Relaxed structures from a DFT study of acac adsorbed on Al/Ni-terminated NiAl(110) precovered with 6.4 O per nm²

They can include metastable forms and reference structures, such as a clean host or a free molecule. Learned potentials proposed many of the starting structures, and made any amorphous part.

A slab (Al32C5H7Ni32O8), relaxed in rev-vdW-DF2 with the first 32 atoms held:
84
Lattice="9.9787 0 0 -3.3262 9.408 0 0 0 25" pbc="T T F"
Ni 0 0 6
Al 2.495 0 6
Ni 4.989 0 6
Al 7.484 0 6
Al -0.832 2.352 6
Ni 1.663 2.352 6
Al 4.158 2.352 6
Ni 6.652 2.352 6
Ni -1.663 4.704 6
Al 0.832 4.704 6
Ni 3.326 4.704 6
Al 5.821 4.704 6
Al -2.495 7.056 6
Ni 0 7.056 6
Al 2.495 7.056 6
Ni 4.989 7.056 6
Al 0.832 1.176 8.037
Ni 3.326 1.176 8.037
Al 5.821 1.176 8.037
Ni 8.316 1.176 8.037
Ni 0 3.528 8.037
Al 2.495 3.528 8.037
Ni 4.989 3.528 8.037
Al 7.484 3.528 8.037
Al -0.832 5.88 8.037
Ni 1.663 5.88 8.037
Al 4.158 5.88 8.037
Ni 6.653 5.88 8.037
Ni -1.663 8.232 8.037
Al 0.832 8.232 8.037
Ni 3.326 8.232 8.037
Al 5.821 8.232 8.037
Al 2.513 0.06 9.965
Ni 6.626 2.3 10.044
Al 4.127 2.365 10.01
Al 0.795 4.726 10.015
Al 5.78 4.694 9.961
Al 2.469 7.06 10.046
Al 4.176 9.399 10.019
Ni 5.021 -0.001 10.06
Ni 9.945 0.033 10.109
Ni 1.641 2.379 10.11
Al 9.124 2.384 10.074
Ni 3.283 4.721 10.073
Ni 8.292 4.763 10.102
Ni 4.976 7.061 10.097
Al 7.439 7.089 10.056
Ni -0.052 7.09 10.203
Ni -1.578 8.479 11.825
Ni 3.188 1.317 11.931
Ni 4.928 3.571 11.872
Ni 6.505 5.674 11.89
Ni 1.414 6 11.904
Ni 3.23 8.331 11.888
Ni 8.099 1.253 11.962
Ni -0.264 3.824 11.951
Al 7.333 3.505 12.15
Al 5.712 1.263 12.24
Al 0.719 1.3 12.401
Al 2.404 3.594 12.429
Al 4.109 5.878 12.429
Al 0.776 8.341 12.402
Al 5.953 8.172 12.664
Al -1.103 6.122 12.885
O 7.382 7.154 13.117
O 9.368 0.441 13.244
O 0.951 2.888 13.209
O 2.656 5.182 13.209
O 4.413 7.466 13.204
O 4.445 0.486 13.257
O 0.191 7.203 13.938
O -1.303 5.01 14.358
H 2.723 7.713 14.843
C 0.781 6.893 15.091
C -0.566 4.839 15.402
H -0.456 2.742 15.537
C 1.866 7.802 15.538
H 1.532 8.85 15.491
C 0.429 5.754 15.796
C -0.811 3.579 16.163
H 8.088 3.436 16.314
H 2.206 7.549 16.548
H 0.983 5.541 16.708
H -0.286 3.559 17.125

A slab (Al32C5H7Ni32O8), relaxed in rev-vdW-DF2 with the first 32 atoms held:
84
Lattice="9.9787 0 0 -3.3262 9.408 0 0 0 25" pbc="T T F"
Ni 0 0 6
Al 2.495 0 6
Ni 4.989 0 6
Al 7.484 0 6
Al -0.832 2.352 6
Ni 1.663 2.352 6
Al 4.158 2.352 6
Ni 6.652 2.352 6
Ni -1.663 4.704 6
Al 0.832 4.704 6
Ni 3.326 4.704 6
Al 5.821 4.704 6
Al -2.495 7.056 6
Ni 0 7.056 6
Al 2.495 7.056 6
Ni 4.989 7.056 6
Al 0.832 1.176 8.037
Ni 3.326 1.176 8.037
Al 5.821 1.176 8.037
Ni 8.316 1.176 8.037
Ni 0 3.528 8.037
Al 2.495 3.528 8.037
Ni 4.989 3.528 8.037
Al 7.484 3.528 8.037
Al -0.832 5.88 8.037
Ni 1.663 5.88 8.037
Al 4.158 5.88 8.037
Ni 6.653 5.88 8.037
Ni -1.663 8.232 8.037
Al 0.832 8.232 8.037
Ni 3.326 8.232 8.037
Al 5.821 8.232 8.037
Al 2.444 0.031 10.039
Al 7.485 0 10.024
Ni 9.95 0.024 10.018
Al -0.828 2.364 10.049
Al 4.141 2.363 10.043
Al 5.795 4.717 10.031
Ni 4.943 7.043 10.048
Al 2.471 7.068 10.048
Al 7.436 7.094 10.002
Ni 4.996 0.025 10.071
Ni 6.643 2.328 10.072
Ni 1.666 2.395 10.091
Al 0.804 4.717 10.063
Ni 3.31 4.713 10.091
Ni 8.287 4.702 10.066
Ni -0.007 7.082 10.053
Ni 8.222 1.22 11.889
Ni 3.153 1.251 11.922
Ni 4.859 3.638 11.916
Ni 6.639 5.961 11.892
Ni -1.751 8.235 11.91
Ni 3.242 8.35 11.89
Ni -0.25 3.662 11.979
Ni 1.438 6.055 11.967
Al 7.362 3.6 12.231
Al -0.962 5.98 12.176
Al 0.7 8.316 12.235
Al 5.76 1.228 12.405
Al 2.349 3.565 12.394
Al 4.118 5.95 12.404
O 4.407 0.369 13.225
O 9.359 0.415 13.19
O 6.093 2.793 13.23
O 2.699 5.15 13.159
O 4.342 7.51 13.239
Al 1.021 1.088 13.286
O 0.95 2.863 13.272
Al 6.036 8.04 13.288
O 1.621 0.639 14.919
O 6.655 7.67 14.937
H 7.505 5.154 15.197
H 4.214 0.917 15.525
C -2.34 7.225 15.636
C -0.974 9.339 15.7
C -1.219 7.985 15.996
C 7.518 5.802 16.092
C 3.513 0.637 16.328
H 6.548 5.655 16.59
H -0.493 7.496 16.645
H 3.159 1.571 16.791
H -1.645 5.49 16.753
H 4.032 0.024 17.073

A slab (Al32C5H7Ni32O8), relaxed in rev-vdW-DF2 with the first 32 atoms held:
84
Lattice="9.9787 0 0 -3.3262 9.408 0 0 0 25" pbc="T T F"
Ni 0 0 6
Al 2.495 0 6
Ni 4.989 0 6
Al 7.484 0 6
Al -0.832 2.352 6
Ni 1.663 2.352 6
Al 4.158 2.352 6
Ni 6.652 2.352 6
Ni -1.663 4.704 6
Al 0.832 4.704 6
Ni 3.326 4.704 6
Al 5.821 4.704 6
Al -2.495 7.056 6
Ni 0 7.056 6
Al 2.495 7.056 6
Ni 4.989 7.056 6
Al 0.832 1.176 8.037
Ni 3.326 1.176 8.037
Al 5.821 1.176 8.037
Ni 8.316 1.176 8.037
Ni 0 3.528 8.037
Al 2.495 3.528 8.037
Ni 4.989 3.528 8.037
Al 7.484 3.528 8.037
Al -0.832 5.88 8.037
Ni 1.663 5.88 8.037
Al 4.158 5.88 8.037
Ni 6.653 5.88 8.037
Ni -1.663 8.232 8.037
Al 0.832 8.232 8.037
Ni 3.326 8.232 8.037
Al 5.821 8.232 8.037
Al 2.474 0.025 10.017
Al 7.465 0.013 10.024
Al 4.13 2.372 10.05
Al 9.12 2.368 10.021
Al 0.807 4.722 10.014
Al 5.79 4.715 10.017
Al 2.471 7.077 10.021
Al 7.457 7.075 9.952
Ni 4.99 0.033 10.083
Ni 9.937 0.027 10.053
Ni 6.622 2.341 10.084
Ni 1.649 2.353 10.096
Ni 3.321 4.717 10.096
Ni 4.95 7.086 10.053
Ni 8.275 4.711 10.171
Ni -0.02 7.092 10.171
Ni 6.601 6.006 11.824
Ni -1.799 8.238 11.824
Ni 3.173 1.234 11.921
Ni 8.159 1.274 11.887
Ni -0.16 3.639 11.874
Ni 4.884 3.654 11.921
Ni 1.505 5.994 11.874
Ni 3.181 8.348 11.887
Al 0.755 1.207 12.412
Al 5.725 1.244 12.438
Al 2.418 3.583 12.398
Al 7.389 3.66 12.366
Al 4.103 5.942 12.412
Al -0.995 5.996 12.388
Al 0.675 8.278 12.365
Al 5.794 8.251 12.532
O 1.027 2.795 13.211
O 2.696 5.156 13.211
O 4.378 0.38 13.269
O 9.332 0.468 13.251
O 6.091 2.802 13.27
O 4.333 7.509 13.251
O -1.542 4.715 13.804
O 0.031 6.94 13.803
C -1.012 4.479 14.993
C 0.43 6.52 14.992
H 8.93 2.367 15.053
H 2.409 7.261 15.052
H 7.443 3.131 15.63
C 8.541 3.216 15.646
C -0.079 5.351 15.562
C 1.478 7.345 15.645
H 1.191 8.408 15.627
H 0.31 5.076 16.541
H -1.062 3.138 16.672
H 1.676 7.018 16.671

A slab (Al32C5H7Ni32O8), relaxed in rev-vdW-DF2 with the first 32 atoms held:
84
Lattice="9.9787 0 0 -3.3262 9.408 0 0 0 25" pbc="T T F"
Ni 0 0 6
Al 2.495 0 6
Ni 4.989 0 6
Al 7.484 0 6
Al -0.832 2.352 6
Ni 1.663 2.352 6
Al 4.158 2.352 6
Ni 6.652 2.352 6
Ni -1.663 4.704 6
Al 0.832 4.704 6
Ni 3.326 4.704 6
Al 5.821 4.704 6
Al -2.495 7.056 6
Ni 0 7.056 6
Al 2.495 7.056 6
Ni 4.989 7.056 6
Al 0.832 1.176 8.037
Ni 3.326 1.176 8.037
Al 5.821 1.176 8.037
Ni 8.316 1.176 8.037
Ni 0 3.528 8.037
Al 2.495 3.528 8.037
Ni 4.989 3.528 8.037
Al 7.484 3.528 8.037
Al -0.832 5.88 8.037
Ni 1.663 5.88 8.037
Al 4.158 5.88 8.037
Ni 6.653 5.88 8.037
Ni -1.663 8.232 8.037
Al 0.832 8.232 8.037
Ni 3.326 8.232 8.037
Al 5.821 8.232 8.037
Al 2.512 0.061 9.964
Ni 6.625 2.3 10.043
Al 4.126 2.366 10.01
Al 0.794 4.727 10.015
Al 5.779 4.694 9.96
Al 2.467 7.061 10.046
Al 4.174 9.399 10.02
Ni 5.02 0 10.06
Ni 9.943 0.034 10.109
Ni 1.641 2.379 10.109
Al 9.122 2.385 10.073
Ni 3.281 4.722 10.073
Ni 8.291 4.766 10.107
Ni 4.974 7.062 10.097
Al 7.436 7.09 10.057
Ni -0.055 7.09 10.208
Ni -1.581 8.486 11.824
Ni 3.187 1.318 11.931
Ni 4.925 3.573 11.872
Ni -0.262 3.819 11.949
Ni 6.495 5.674 11.889
Ni 1.415 6 11.903
Ni 3.226 8.332 11.888
Ni 8.096 1.255 11.963
Al 7.331 3.507 12.149
Al 5.709 1.265 12.241
Al 0.716 1.299 12.402
Al 2.403 3.594 12.43
Al 4.105 5.88 12.431
Al 0.773 8.341 12.4
Al 5.945 8.175 12.662
Al -1.108 6.127 12.862
O 7.375 7.156 13.109
O 9.364 0.443 13.246
O 0.951 2.886 13.209
O 2.653 5.182 13.211
O 4.408 7.468 13.207
O 4.443 0.485 13.257
O 0.18 7.201 13.93
O -1.311 5.003 14.328
H 2.703 7.713 14.858
C 0.761 6.888 15.087
C -0.583 4.828 15.378
H -0.459 2.733 15.502
C 1.84 7.798 15.546
H 1.503 8.844 15.499
C 0.404 5.745 15.785
C -0.83 3.563 16.128
H 8.068 3.411 16.262
H 2.171 7.542 16.559
H 0.951 5.53 16.701
H -0.319 3.541 17.098

A slab (Al32C5H7Ni32O8), relaxed in rev-vdW-DF2 with the first 32 atoms held:
84
Lattice="9.9787 0 0 -3.3262 9.408 0 0 0 25" pbc="T T F"
Ni 0 0 6
Al 2.495 0 6
Ni 4.989 0 6
Al 7.484 0 6
Al -0.832 2.352 6
Ni 1.663 2.352 6
Al 4.158 2.352 6
Ni 6.652 2.352 6
Ni -1.663 4.704 6
Al 0.832 4.704 6
Ni 3.326 4.704 6
Al 5.821 4.704 6
Al -2.495 7.056 6
Ni 0 7.056 6
Al 2.495 7.056 6
Ni 4.989 7.056 6
Al 0.832 1.176 8.037
Ni 3.326 1.176 8.037
Al 5.821 1.176 8.037
Ni 8.316 1.176 8.037
Ni 0 3.528 8.037
Al 2.495 3.528 8.037
Ni 4.989 3.528 8.037
Al 7.484 3.528 8.037
Al -0.832 5.88 8.037
Ni 1.663 5.88 8.037
Al 4.158 5.88 8.037
Ni 6.653 5.88 8.037
Ni -1.663 8.232 8.037
Al 0.832 8.232 8.037
Ni 3.326 8.232 8.037
Al 5.821 8.232 8.037
Al 9.093 2.336 9.948
Al 7.458 0.011 10.009
Al 4.12 2.377 10.023
Al 5.791 4.702 10.048
Al -2.474 7.053 10.007
Al 2.512 7.114 9.966
Ni 5.039 7.063 10.037
Al 2.473 0.03 10.067
Ni 4.973 0.027 10.105
Ni 1.617 2.401 10.149
Ni 6.598 2.368 10.081
Al 0.775 4.737 10.06
Ni 3.255 4.716 10.149
Ni 8.299 4.715 10.095
Ni -0.023 7.077 10.11
Ni 6.643 9.391 10.081
Ni 8.26 1.211 11.878
Ni 3.063 1.436 11.927
Ni -0.195 3.251 11.89
Ni 4.704 3.694 11.947
Ni 6.583 5.978 11.876
Ni 1.805 6.131 11.867
Ni -1.877 8.312 11.935
Ni 3.2 8.366 11.932
Al 4.157 6.01 12.219
Al 5.71 8.312 12.246
Al 5.733 1.242 12.429
Al 0.734 8.34 12.395
Al 0.665 1.133 12.511
Al 7.423 3.508 12.472
Al 2.21 3.737 12.598
Al -0.727 5.818 12.586
O 0.701 4.777 12.968
O 4.272 0.527 13.185
O 5.949 2.831 13.221
O 7.738 5.114 13.19
O -0.604 7.478 13.215
O 4.462 7.467 13.24
O 1.146 1.372 14.244
O 2.753 3.673 14.319
H -1.476 8.33 15.183
C 1.811 1.034 15.3
C 3.227 3.098 15.367
H 5.223 3.778 15.393
C 2.785 1.863 15.865
C -1.828 9.104 15.889
C 4.336 3.837 16.049
H -2.918 8.984 15.985
H 4.073 4.9 16.145
H 3.276 1.5 16.766
H -1.345 8.953 16.861
H 4.583 3.417 17.03
